Relaxed structures: WZn on amorphous HfO2

The learned potential PET-MAD made the oxide and the electrode by melting and quenching. DFT then relaxed the atoms toward forces of 0.1 eV/Å.

A periodic stack of oxide and electrode (Hf42O84W39Zn39), relaxed in r2SCAN:
204
Lattice="10.5 0 0 0 10.5 0 0 0 26.951" pbc="T T T"
Hf 6.118 3.63 0.036
Hf 1.133 1.145 0.185
Hf 2.336 4.36 0.299
O 7.883 4.943 0.593
Hf 7.847 0.885 0.732
Hf 10.436 8.307 0.654
O 9.754 1.759 0.759
O 5.869 1.728 0.876
O 0.149 4.573 1.071
O 1.313 9.828 1.099
O 9.063 9.654 1.295
O 1.502 7.397 1.628
O 6.871 7.051 1.783
O 4.041 9.17 1.842
O 1.542 2.212 1.912
O 5.678 4.331 1.921
O 6.718 9.963 1.903
O 2.483 5.095 2.094
O 7.839 2.64 2.157
O 9.604 7.18 2.159
Hf 9.915 2.916 2.546
Hf 7.414 5.214 2.685
Hf 0.763 5.806 2.84
Hf 8.075 8.473 2.755
Hf 2.284 8.867 2.829
O 4.095 1.109 2.907
Hf 5.67 2.539 2.9
O 9.316 4.722 3.298
Hf 5.304 9.994 3.359
O 1.495 0.044 3.698
Hf 2.411 2.067 3.715
O 1.051 3.702 3.902
O 9.417 1.746 4.099
O 4.098 3.225 4.13
O 6.403 1.137 4.212
O 7.803 6.563 4.201
O 1.404 7.501 4.173
O 6.77 3.884 4.309
O 6.661 8.81 4.291
O 9.212 9.33 4.279
O 3.834 8.951 4.386
Hf 10.488 0.279 5.025
O 4.958 6.098 5.169
O 1.361 1.798 5.547
Hf 7.642 2.264 5.458
O 0.3 5.607 5.495
Hf 8.763 5.588 5.63
Hf 4.739 4.25 5.738
Hf 4.562 7.832 5.944
Hf 7.917 8.995 5.945
O 9.107 3.579 6.06
Hf 0.956 3.722 6.1
Hf 0.903 7.526 6.149
O 8.46 0.469 6.291
O 2.829 4.185 6.264
O 9.275 7.47 6.273
O 0.54 9.502 6.482
O 6.089 2.884 6.615
O 5.978 9.147 6.609
O 2.784 7.646 6.797
Zn 8.374 0.139 8.407
Zn 5.427 6 8.405
Zn 7.817 6.419 8.353
Zn 0.534 10.053 8.438
Zn 5.834 3.462 8.506
W 6.078 8.625 8.585
Zn 8.912 4.3 8.764
W 3.389 7.61 8.93
Zn 2.939 0.117 9.015
Zn 0.895 4.42 9.002
Zn 0 2.172 9.134
Zn 0.787 6.787 9.201
Zn 2.659 2.64 9.445
Zn 9.03 8.376 9.432
Zn 3.842 4.871 9.911
Zn 7.597 2.027 9.971
W 4.979 1.609 10.314
W 6.914 10.033 10.521
W 9.797 0.226 10.718
W 6.879 4.564 10.671
W 6.667 7.216 10.714
W 4.308 9.193 10.658
W 1.144 8.837 10.767
W 9.466 6.137 11.002
Zn 2.393 0.817 11.39
W 9.219 3.5 11.363
Zn 1.398 4.699 11.447
W 3.109 6.904 11.527
W 3.905 3.137 12.079
W 8.778 8.598 12.087
W 5.14 0.397 12.585
Zn 8.018 0.873 12.561
Zn 5.135 5.524 12.639
Zn 0.913 2.46 12.667
W 6.82 3.275 12.811
W 5.658 8.206 12.926
W 2.836 9.212 12.918
W 7.879 6.145 13.037
W 0.811 7.158 13.017
W 0.162 10.282 13.284
W 10.078 4.774 13.59
W 3.068 1.37 13.999
W 2.36 4.59 13.998
Zn 9.09 2.265 14.18
W 3.508 7.054 14.408
W 7.515 9.488 14.401
Zn 4.738 3.712 14.65
W 6.25 1.506 14.751
W 9.412 7.652 14.796
Zn 6.181 6.704 15.078
W 4.561 9.549 15.06
W 7.531 4.349 15.193
W 1.535 9.227 15.193
W 0.917 1.592 15.379
W 1.18 6.161 15.723
Zn 9.549 10.271 15.981
W 10.211 3.944 16.057
W 3.66 1.066 16.45
W 2.508 3.44 16.508
W 4.079 5.535 16.607
W 6.465 0.024 16.679
Zn 8.159 2.251 16.734
Zn 5.551 3.009 16.917
Zn 9.058 6.078 16.929
W 2.955 7.862 16.874
Zn 8.191 8.481 17.241
Zn 5.75 7.951 17.312
Zn 0.241 8.078 17.354
Zn 6.628 5.365 17.556
Zn 1.603 10.298 17.742
Zn 10.398 1.896 17.905
Zn 1.565 5.496 18.191
Zn 4.284 9.755 18.2
Zn 2.419 2.017 18.738
Zn 4.08 4.08 18.847
Zn 9.852 9.966 18.846
Zn 7.801 0.982 18.906
Zn 4.241 6.778 18.899
O 7.157 5.318 19.517
O 0.573 5.863 19.922
O 6.739 1.703 20.54
Hf 7.031 7.016 20.517
O 3.067 1.426 20.569
O 4.848 3.733 20.717
O 5.013 6.973 20.672
O 9.023 3.661 20.775
Hf 2.077 10.168 20.835
Hf 7.037 3.762 20.921
O 10.497 9.57 20.9
Hf 0.301 4.275 21.119
O 2.201 8.088 21.08
O 6.88 9.245 21.14
Hf 0.321 7.38 21.23
O 8.841 7.611 21.157
O 4.073 9.638 21.283
Hf 5.638 0.414 21.596
Hf 3.332 2.985 21.816
O 1.079 2.566 21.924
O 2.389 4.823 21.931
O 6.978 5.693 22.059
Hf 3.93 7.725 22.103
Hf 8.688 9.555 22.085
O 0.107 5.733 22.595
O 1.808 0.016 22.87
O 4.537 1.686 22.884
O 7.237 3.313 22.925
O 9.352 0.796 23.023
O 6.902 0.265 23.18
O 0.161 8.253 23.171
O 4.527 5.749 23.547
Hf 0.553 1.605 23.617
O 4.847 8.614 23.648
O 2.571 7.264 23.697
O 8.291 8.565 23.759
Hf 6.471 5.072 23.911
Hf 2.007 5.245 23.895
O 2.663 3.171 23.974
Hf 7.83 1.88 24.292
Hf 1.61 9.08 24.409
O 9.662 2.81 24.486
Hf 9.598 7.004 24.528
O 6.51 7.096 24.659
Hf 6.573 9.258 24.67
O 5.851 3.133 24.905
Hf 4.14 2.069 24.995
O 8.261 5.32 24.987
O 0.307 5.359 25.124
O 0.749 0.291 25.243
Hf 4.342 7.039 25.168
O 5.181 0.309 25.301
O 7.748 0.204 25.741
O 0.536 7.978 25.661
O 2.858 5.688 25.8
O 3.14 8.725 25.796
O 5.559 5.474 26.142
O 7.884 2.718 26.245
O 1.098 3.028 26.223
Hf 9.621 4.016 26.214
O 8.789 7.598 26.337
O 5.656 8.406 26.447
O 3.061 0.975 26.456
O 3.995 3.342 26.719
Hf 7.087 6.695 26.751
Hf 4.259 9.916 26.91

A periodic stack of oxide and electrode (Hf42O84W39Zn39), relaxed in r2SCAN:
204
Lattice="10.5 0 0 0 10.5 0 0 0 26.4786" pbc="T T T"
O 3.277 3.651 0.091
O 9.548 10.389 0.097
Hf 2.697 1.648 0.185
Hf 6.315 2.643 0.602
O 8.279 3.205 0.571
O 1.389 5.674 0.554
Hf 5.18 10.145 0.763
O 1.183 8.288 0.877
O 3.927 5.915 0.996
Hf 5.723 6.765 0.966
O 4.084 8.389 0.972
O 6.705 8.713 1.116
O 4.537 1.619 1.251
O 9.299 7.998 1.298
O 9.608 5.116 1.46
O 2.053 0.315 1.645
Hf 10.233 3.199 1.611
Hf 0.022 9.784 1.773
O 7.279 5.976 1.923
O 1.758 2.945 2.088
O 5.526 3.926 2.12
Hf 0.288 6.643 2.074
Hf 3.529 4.15 2.159
O 10.175 1.342 2.396
O 6.985 1.927 2.713
Hf 7.784 8.018 2.822
O 8.649 9.9 2.826
O 5.191 10.148 2.764
O 2.143 7.329 2.993
O 5.473 7.49 3.149
Hf 3.752 8.67 3.234
Hf 7.149 4.274 3.395
Hf 1.927 1.223 3.503
O 9.417 7.101 3.642
O 3.575 2.575 3.731
O 9.036 3.341 3.706
O 0.782 5.177 3.652
Hf 8.604 1.135 3.834
O 0.825 9.857 3.812
Hf 5.314 1.388 3.937
O 3.677 5.152 3.875
O 3.428 10.496 4.381
O 7.199 5.853 4.578
O 5.921 3.398 4.672
Hf 2.208 6.343 4.807
O 7.471 8.421 4.752
O 0.738 2.021 4.86
O 6.88 0.697 5.019
O 3.638 7.795 5.043
Hf 0.232 3.9 5.151
Hf 5.66 7.112 5.385
O 9.24 0.223 5.553
Hf 4.098 3.827 5.555
Hf 8.864 6.844 5.627
O 0.652 7.414 5.58
O 2.067 4.49 5.829
Hf 0.361 9.421 5.806
O 4.42 1.774 6.032
O 9.423 5.009 6.178
O 4.768 5.548 6.235
O 5.48 9.169 6.154
Hf 7.516 9.702 6.349
Hf 3.982 10.411 6.572
O 9.211 8.546 6.716
O 2.023 10.053 6.689
O 7.119 7.154 6.811
Zn 0.35 2.156 7.822
Zn 9.338 4.615 8.15
Zn 6.659 6.902 8.626
Zn 2.15 6.769 8.84
Zn 10.456 8.136 8.787
W 1.963 9.838 8.795
Zn 1.358 4.219 8.879
Zn 9.768 0.192 9.017
Zn 7.366 1.191 9.111
Zn 4.623 5.573 9.149
Zn 3.586 3.213 9.196
Zn 6.485 9.392 9.244
Zn 4.455 0.722 9.302
Zn 6.056 3.327 9.306
W 4.018 8.449 9.778
W 1.626 1.617 10.103
W 9.475 2.697 10.085
Zn 8.434 7.919 10.204
W 7.881 5.153 10.348
W 10.406 5.859 10.337
W 5.97 7.143 11.133
Zn 1.652 7.877 11.085
Zn 0.174 9.84 11.18
Zn 8.17 10.455 11.225
Zn 3.345 6.06 11.322
W 2.965 10.204 11.397
W 1.495 3.827 11.528
Zn 5.282 4.566 11.539
Zn 5.631 10.294 11.473
Zn 4.076 2.339 11.607
W 7.4 2.84 11.629
Zn 9.592 4.327 12.253
W 9.916 1.659 12.428
W 9.576 7.319 12.508
W 4.034 8.295 12.789
W 7.414 5.548 12.919
W 1.944 1.456 13.014
W 6.947 8.59 13.139
W 1.285 6.077 13.155
W 1.439 9.177 13.486
W 7.223 0.732 13.67
W 3.26 4.345 13.669
W 4.312 0.583 13.801
W 5.664 3.214 13.803
W 9.298 9.658 13.802
W 5.291 6.29 13.968
W 0.688 3.386 14.129
W 8.415 2.988 14.319
Zn 9.522 5.448 14.446
Zn 0.358 0.916 15.197
W 3.145 7.115 15.224
W 0.519 7.481 15.206
W 5.454 9.055 15.193
W 8.07 7.518 15.448
W 2.73 9.858 15.537
W 2.816 2.288 15.704
W 7.151 4.861 15.67
Zn 1.622 5.072 15.967
W 7.661 0.03 16.101
W 6.023 2.3 16.078
W 4.287 4.428 16.144
W 5.569 6.724 16.582
Zn 10.108 9.476 16.581
Zn 9.625 4.945 16.756
Zn 0.403 2.83 16.909
Zn 8.393 2.839 17.07
Zn 4.764 0.22 17.163
Zn 1.654 8.22 17.533
W 2.034 0.782 17.712
Zn 9.747 7.247 17.696
Zn 4.045 8.518 17.665
W 6.958 8.517 17.651
Zn 9.708 0.879 17.957
Zn 6.143 4.23 18.049
Zn 3.202 6.176 17.979
Zn 4.273 2.394 18.088
Zn 2.356 3.847 18.109
Zn 6.85 1.159 18.352
O 9.816 6.57 19.541
O 7.217 8.011 19.614
O 2.235 0.438 19.781
O 6.874 4.621 19.795
Hf 0.946 2.001 20.209
O 5.216 10.075 20.265
Hf 7.952 6.235 20.45
O 1.427 3.937 20.576
O 9.629 1.843 20.785
Hf 0.777 5.909 20.879
O 4.351 2.622 20.956
Hf 3.771 0.611 21.085
Hf 6.686 9.216 21.231
Hf 6.007 3.869 21.484
O 9.424 5.202 21.534
O 8.704 9.912 21.485
O 2.79 5.891 21.816
O 2.011 1.732 21.975
O 6.547 5.712 21.995
O 0.558 7.432 22.127
O 8.048 7.611 22.071
O 2.965 9.143 22.189
Hf 8.523 1.266 22.333
Hf 2.695 3.653 22.33
O 6.588 0.555 22.371
O 7.601 3.108 22.366
O 5.473 8.091 22.426
Hf 9.736 8.685 22.741
O 4.612 4.172 22.97
Hf 3.601 7.335 22.97
O 4.177 0.688 23.161
O 0.892 4.499 23.188
Hf 9.276 4.3 23.291
O 0.38 10.222 23.485
O 9.74 2.384 23.648
Hf 6.856 7.001 23.742
Hf 2.57 10.192 23.898
O 7.727 5.204 24.242
O 8.31 0.342 24.312
Hf 5.873 0.647 24.307
O 2.73 3.109 24.325
O 5.028 6.431 24.407
O 8.858 8.097 24.44
O 2.816 8.346 24.671
O 2.756 5.806 24.834
O 6.23 9.188 24.852
Hf 10.189 0.992 25.015
Hf 4.527 4.425 24.953
O 5.651 2.564 25.097
Hf 1.375 4.411 25.247
O 9.902 4.906 25.222
O 1.569 0.498 25.47
O 4.019 0.277 25.622
O 7.218 7.024 25.947
Hf 7.978 9.14 25.934
O 0.546 2.636 26.276
O 6.119 4.718 26.328
Hf 8.204 5.235 26.328
Hf 2.626 7.234 26.449
O 6.748 0.64 26.454

A periodic stack of oxide and electrode (Hf42O84W39Zn39), relaxed in r2SCAN:
204
Lattice="10.5 0 0 0 10.5 0 0 0 26.5632" pbc="T T T"
O 5.474 3.456 0.139
O 3.09 4.369 0.246
O 1.103 9.133 0.174
O 9.789 7.38 0.445
Hf 1.418 0.588 0.512
O 3.448 7.47 0.495
O 7.779 9.184 0.488
O 9.732 0.516 0.599
Hf 1.028 4.171 0.62
O 6.971 5.358 0.557
Hf 4.864 5.546 0.669
Hf 7.744 7.21 0.907
Hf 1.426 7.367 1.128
Hf 3.939 2.694 1.234
Hf 8.107 3.771 1.228
O 5.591 0.521 1.357
O 5.766 7.287 1.708
Hf 4.56 9.03 1.673
O 2.828 10.072 1.818
O 2.063 2.978 2.046
O 9.986 3.212 1.995
O 7.627 1.988 2.139
O 4.568 4.463 2.335
O 0.93 5.633 2.277
O 0.911 0.79 2.538
Hf 9.398 1.011 2.596
O 8.416 6.914 2.761
O 0.518 8.258 2.8
O 4.442 2.045 3.149
O 7.62 4.517 3.135
O 3.11 7.876 3.127
Hf 6.226 0.968 3.289
O 8.001 10.237 3.289
O 5.111 9.719 3.502
Hf 1.684 9.725 3.584
Hf 0.994 3.369 3.77
Hf 10.271 6.636 3.828
O 9.711 2.174 4.28
Hf 4.584 3.753 4.283
Hf 7.049 6.401 4.328
O 2.665 4.518 4.434
O 10.161 4.705 4.541
O 5.103 5.71 4.555
Hf 3.171 6.568 4.599
O 10.325 10.177 4.59
O 6.432 2.711 4.655
Hf 8.332 3.679 4.88
O 8.962 7.431 5.119
Hf 8.275 9.299 5.111
O 2.908 10.234 5.134
O 1.28 7.017 5.174
O 6.508 8.161 5.18
O 6.549 0.238 5.336
O 1.494 2.168 5.343
Hf 4.84 9.387 5.505
O 7.564 5.226 5.768
Hf 10.065 1.103 6.119
O 4.321 2.72 6.119
O 3.897 7.694 6.057
O 8.301 2.305 6.419
Hf 2.824 1.286 6.624
Hf 6.148 1.802 6.587
O 8.875 10.152 6.733
O 4.645 0.325 6.946
Zn 1.083 7.175 7.13
O 1.065 0.493 7.319
Zn 3.606 7.361 8.101
Zn 9.345 6.839 8.816
Zn 0.686 9.798 8.811
Zn 6.133 8.1 8.853
Zn 6.019 5.423 9.012
Zn 6.468 0.298 9.135
Zn 0.4 4.747 9.061
Zn 6.935 2.766 9.235
Zn 1.93 2.757 9.377
Zn 9.645 2.396 9.469
Zn 4.431 3.493 9.454
W 1.45 7.302 9.605
Zn 8.381 9.024 9.557
Zn 3.679 0.985 9.868
Zn 8.478 4.544 10.123
W 4.406 7.095 10.62
W 2.475 5.169 10.687
W 7.489 6.848 10.773
Zn 2.85 9.317 10.77
W 8.345 0.615 11.089
Zn 5.721 1.722 11.129
W 5.634 9.378 11.247
W 10.243 6.227 11.321
W 0.11 9.034 11.252
Zn 1.302 0.979 11.368
W 5.975 4.519 11.53
W 0.212 3.461 11.609
W 3.192 2.976 11.819
Zn 2.112 7.355 12.213
W 7.976 2.841 12.271
W 8.308 8.551 12.529
W 3.805 0.534 12.66
W 4.05 5.683 12.875
W 6.14 7.266 12.935
W 8.601 5.305 13.089
W 6.777 0.235 13.223
W 9.757 0.785 13.251
W 1.262 4.913 13.369
W 5.178 2.752 13.483
W 1.525 9.68 13.532
W 10.425 7.563 13.677
W 3.969 8.627 13.685
W 1.937 2.11 13.939
Zn 6.301 4.896 14.225
W 9.945 3.278 14.44
W 7.379 2.325 14.805
W 2.276 6.812 14.927
Zn 3.488 4.221 14.969
W 7.948 7.165 15.14
W 8.579 9.872 15.144
Zn 5.097 0.899 15.339
Zn 5.025 6.56 15.388
Zn 5.938 8.966 15.4
W 0.428 0.919 15.683
W 10.17 5.708 15.657
Zn 2.919 10.28 15.661
W 7.931 4.684 16.242
W 0.113 8.414 16.157
Zn 5.456 3.436 16.465
W 1.482 4.194 16.612
Zn 3.168 2.163 16.746
W 8.988 2.419 16.854
W 3.459 7.878 17.008
Zn 6.957 0.717 17.139
W 3.621 5.309 17.492
Zn 7.445 8.785 17.479
Zn 6.356 6.418 17.576
Zn 4.605 10.359 17.609
Zn 1.694 9.861 17.738
Zn 9.5 10.35 17.693
W 1.308 6.77 17.797
Zn 8.917 6.832 17.818
Zn 0.757 2.17 18.203
Zn 9.857 4.604 18.228
Zn 7.185 3.825 18.59
Zn 5.306 8.28 18.828
Zn 8.757 1.726 19.248
O 1.581 0.071 19.637
O 3.918 4.914 19.551
Hf 1.937 4.649 19.79
O 1.122 6.616 19.876
O 4.368 1.563 20.055
O 9.598 8.576 20.2
Hf 1.171 8.673 20.325
O 1.55 2.732 20.52
O 6.592 3.633 20.564
Hf 5.508 5.635 20.606
O 5.086 7.668 20.741
Hf 2.704 1.092 20.971
O 8.203 1.353 21.024
Hf 6.055 1.567 21.21
O 9.953 4.475 21.234
Hf 9.582 6.635 21.316
O 6.472 10.04 21.393
O 7.474 5.854 21.46
Hf 8.695 9.825 21.47
O 2.718 9.394 21.631
O 2.344 4.777 21.871
Hf 4.803 9.131 22.047
O 0.684 7.607 22.07
O 0.053 10.119 22.149
Hf 8.06 3.923 22.213
O 4.43 0.756 22.422
O 4.884 5.559 22.435
O 8.269 8.106 22.418
Hf 0.833 3.464 22.491
O 2.032 1.8 22.917
O 6.694 2.468 22.896
O 9.214 5.816 23.224
O 9.538 2.801 23.38
Hf 1.281 9.079 23.445
Hf 7.141 6.736 23.499
Hf 3.213 5.254 23.649
O 5.573 8.184 23.615
O 2.703 7.242 23.84
O 7.114 4.7 23.903
O 1.19 4.628 24.093
O 4.115 3.355 24.154
Hf 3.534 1.323 24.273
O 3.135 9.748 24.316
O 10.482 8.031 24.537
Hf 6.073 3.199 24.765
O 8.333 0.025 24.874
O 0.464 0.136 24.871
O 5.495 1.188 24.901
Hf 9.574 1.715 25.091
Hf 10.032 6.085 25.088
Hf 4.08 8.002 25.11
O 4.768 6.049 25.18
O 8.019 7.09 25.254
O 7.778 2.379 25.974
Hf 9.618 9.218 25.951
O 0.666 2.424 26.14
Hf 6.683 0.218 26.204
O 1.254 6.031 26.213
O 5.247 9.235 26.226
O 3.127 1.425 26.311
O 9.51 4.612 26.414

A periodic stack of oxide and electrode (Hf42O84W39Zn39), relaxed in r2SCAN:
204
Lattice="10.5 0 0 0 10.5 0 0 0 27.0492" pbc="T T T"
Hf 5.611 1.449 0.159
Hf 3.167 8.882 0.189
Hf 8.278 9.362 0.327
O 1.881 0.021 0.676
Hf 5.615 6.574 0.725
O 9.762 8.005 0.723
O 2.076 2.697 0.808
O 4.461 10.388 0.954
O 1.979 5.317 1.066
O 7.116 0.528 1.272
O 6.773 8.294 1.27
O 9.873 4.937 1.393
O 1.668 7.841 1.45
O 10.204 2.064 1.482
O 7.141 5.297 1.5
O 4.176 7.902 1.7
O 4.755 2.34 1.784
O 9.302 10.024 2.084
O 4.577 5.516 2.173
Hf 2.952 0.831 2.347
Hf 1.006 3.705 2.271
Hf 5.856 9.638 2.594
Hf 8.682 1.377 2.745
O 7.537 3.082 2.71
Hf 2.855 6.591 2.727
Hf 0.027 8.529 2.704
Hf 5.62 3.908 2.775
Hf 8.498 5.063 3.296
O 1.423 10.173 3.309
O 2.231 2.354 3.38
O 9.111 7.021 3.381
O 9.954 3.533 3.648
O 4.198 10.377 3.587
O 2.05 4.863 3.725
O 7.2 0.192 3.796
O 1.226 7.266 3.902
O 6.615 5.263 4.106
O 5.883 8.383 4.068
O 4.565 3.707 4.401
O 9.436 1.167 4.634
O 3.647 6.884 4.631
O 9.885 9.147 4.758
Hf 2.677 3.183 5.246
O 8.953 5.149 5.319
Hf 1.019 10.33 5.272
Hf 9.208 7.252 5.463
Hf 4.615 8.899 5.474
Hf 5.225 5.474 5.603
Hf 1.808 6.158 5.583
Hf 7.909 10.454 5.638
O 1.118 1.793 5.7
Hf 9.81 3.032 5.658
O 2.682 9.448 5.826
O 0.959 4.256 5.975
O 7.726 1.978 6.248
O 3.352 4.909 6.343
O 7.926 8.469 6.349
O 5.883 10.436 6.336
O 3.884 2.148 6.493
O 0.35 7.146 6.48
O 5.29 7.285 6.56
O 5.96 4.196 6.9
Hf 5.846 2.267 7.044
Zn 2.966 2.053 8.267
Zn 0.595 3.744 8.263
Zn 3.013 4.831 8.404
Zn 7.973 8.143 8.37
Zn 9.029 2.571 8.53
Zn 5.388 7.573 8.473
Zn 5.845 10.186 8.468
Zn 2.788 7.405 8.568
Zn 0.232 8.825 8.592
Zn 2.733 9.936 8.648
Zn 9.057 5.227 8.802
Zn 8.771 10.487 8.921
W 0.742 0.938 9.478
Zn 6.944 1.628 9.729
W 1.136 5.836 9.928
W 4.407 1.169 10.272
Zn 4.639 3.856 10.269
Zn 7.524 3.938 10.386
W 6.851 6.552 10.412
W 1.794 3.05 10.524
W 9.338 7.22 10.453
W 4.425 9.02 10.459
Zn 4.065 6.42 10.557
W 7.084 9.343 10.736
W 1.669 8.247 10.807
W 9.474 1.784 11.054
W 9.845 9.601 11.376
W 2.2 0.25 11.604
W 10.103 4.364 11.558
W 6.132 2.375 12.238
W 2.44 5.284 12.301
Zn 5.162 4.991 12.483
W 4.99 0.038 12.574
W 3.423 2.612 12.568
W 7.802 5.609 12.595
W 0.244 6.712 12.688
W 5.939 7.79 12.676
Zn 7.751 0.302 12.909
W 3.351 8.25 13.015
Zn 8.614 3.026 13.234
W 8.478 8.176 13.24
Zn 10.255 0.905 13.52
W 0.979 3.45 13.521
W 0.874 9.03 13.643
W 2.786 0.224 14.217
W 9.503 5.096 14.648
W 3.651 4.133 14.739
W 6.533 4.21 14.722
W 4.725 6.546 14.739
W 4.989 1.536 14.766
W 5.966 9.336 14.825
W 1.847 6.133 14.854
W 7.474 1.796 15.144
W 7.384 6.957 15.276
W 8.733 9.919 15.374
W 10.059 7.619 15.529
Zn 10.077 2.193 15.687
W 2.756 8.355 15.741
Zn 0.889 10.416 16.045
Zn 2.42 2.212 16.109
W 0.764 4.428 16.497
W 5.262 3.167 16.714
Zn 3.933 0.044 16.768
Zn 8.159 3.968 16.784
Zn 5.18 8.038 17.015
Zn 6.567 0.148 17.101
Zn 3.466 5.542 17.093
Zn 6.096 5.633 17.204
Zn 7.867 8.386 17.412
Zn 9.249 6.036 17.465
Zn 1.271 6.838 17.554
Zn 9.113 0.737 17.683
Zn 10.402 9.018 17.807
Zn 2.655 8.997 18.294
Zn 7.261 2.29 18.363
Zn 9.824 3.241 18.518
Zn 4.829 1.369 18.704
Zn 1.959 3.996 18.757
Hf 0.568 9.052 20.437
O 2.639 9.093 20.408
O 0.078 7.123 20.505
O 2.598 3.433 20.618
O 4.369 0.802 20.761
O 0.709 0.72 20.923
O 9.157 3.057 20.905
O 5.927 8.379 21.125
O 9.256 9.607 21.176
O 7.407 0.788 21.301
Hf 2.455 1.581 21.325
O 6.253 3.488 21.335
O 7.764 5.838 21.307
Hf 9.362 1.224 21.697
O 4.189 5.78 21.662
Hf 4.195 9.346 21.68
Hf 5.985 6.48 21.923
Hf 5.785 1.745 22.053
Hf 7.957 4.054 22.163
Hf 10.354 6.655 22.337
Hf 7.613 9.323 22.304
Hf 3.055 4.399 22.426
O 2.776 0.085 22.82
O 3.955 2.408 22.802
O 1.245 5.19 22.833
O 0.975 8.236 22.767
O 1.555 2.573 23.002
O 5.678 10.288 23.026
O 8.864 7.781 23.133
O 9.312 2.506 23.383
O 3.864 8.326 23.399
O 8.479 0.156 23.546
O 9.255 5.171 23.54
O 6.431 7.79 23.523
O 6.509 5.268 23.574
O 6.669 2.609 23.828
Hf 0.286 3.798 24.187
Hf 2.086 9.015 24.184
Hf 2.913 1.455 24.447
O 3.676 4.462 24.393
Hf 7.918 6.688 24.601
Hf 5.546 9.118 24.862
O 1.27 0.233 24.989
Hf 8.154 1.578 24.974
Hf 5.597 4.121 25.089
O 3.699 10.081 25.368
O 1.582 2.635 25.473
O 6.489 0.314 25.677
O 1.18 5.111 25.658
O 7.527 8.37 25.697
O 4.271 2.372 25.816
O 9.47 3.131 25.829
O 1.78 7.916 25.896
O 6.842 5.565 26.03
O 9.298 6.075 26.063
O 4.763 7.857 26.275
O 9.268 0.438 26.356
O 6.916 2.956 26.489
Hf 2.762 4.118 26.493
O 4.58 4.944 26.743
Hf 0.603 1.308 26.82
Hf 8.396 4.527 27.043
Hf 0.587 6.581 27.034
